Relaxed structures: Cu5Sn4 with Pt on 6 of 15 Cu sites

The cell and atoms relaxed within their starting symmetry. The learned potential PET-MAD chose the sites of any additives.

The crystal (Cu9Pt6Sn12), relaxed in r2SCAN:
27
Lattice="7.3172 0.017 -0.0005 -3.6438 6.3115 0.0303 -0.0013 -0.0483 10.5448" pbc="T T T"
Cu -1.332 6.296 0.079
Sn 1.279 6.254 0.113
Sn 0.944 2.228 0.187
Pt 3.526 2.095 1.327
Cu -0.315 4.28 1.354
Cu 3.701 6.236 1.362
Sn 6.076 1.971 2.597
Cu 4.737 4.199 2.606
Sn 2.13 4.288 2.569
Sn 2.407 0.143 2.863
Cu 3.606 2.247 3.97
Pt -0.149 4.199 3.996
Pt 3.546 6.266 4.009
Sn 1.112 2.096 5.148
Sn 1.132 6.267 5.323
Sn 4.777 4.232 5.417
Cu 7.212 0.106 6.581
Pt 3.518 2.078 6.577
Cu -0.103 4.07 6.601
Sn 2.335 4.371 7.839
Sn -1.29 6.125 7.777
Cu 1.04 2.097 7.866
Sn 5.763 2.06 8.063
Pt 7.227 0 9.222
Cu 3.273 1.966 9.221
Pt -0.103 4.187 9.246
Sn 4.64 4.004 10.343
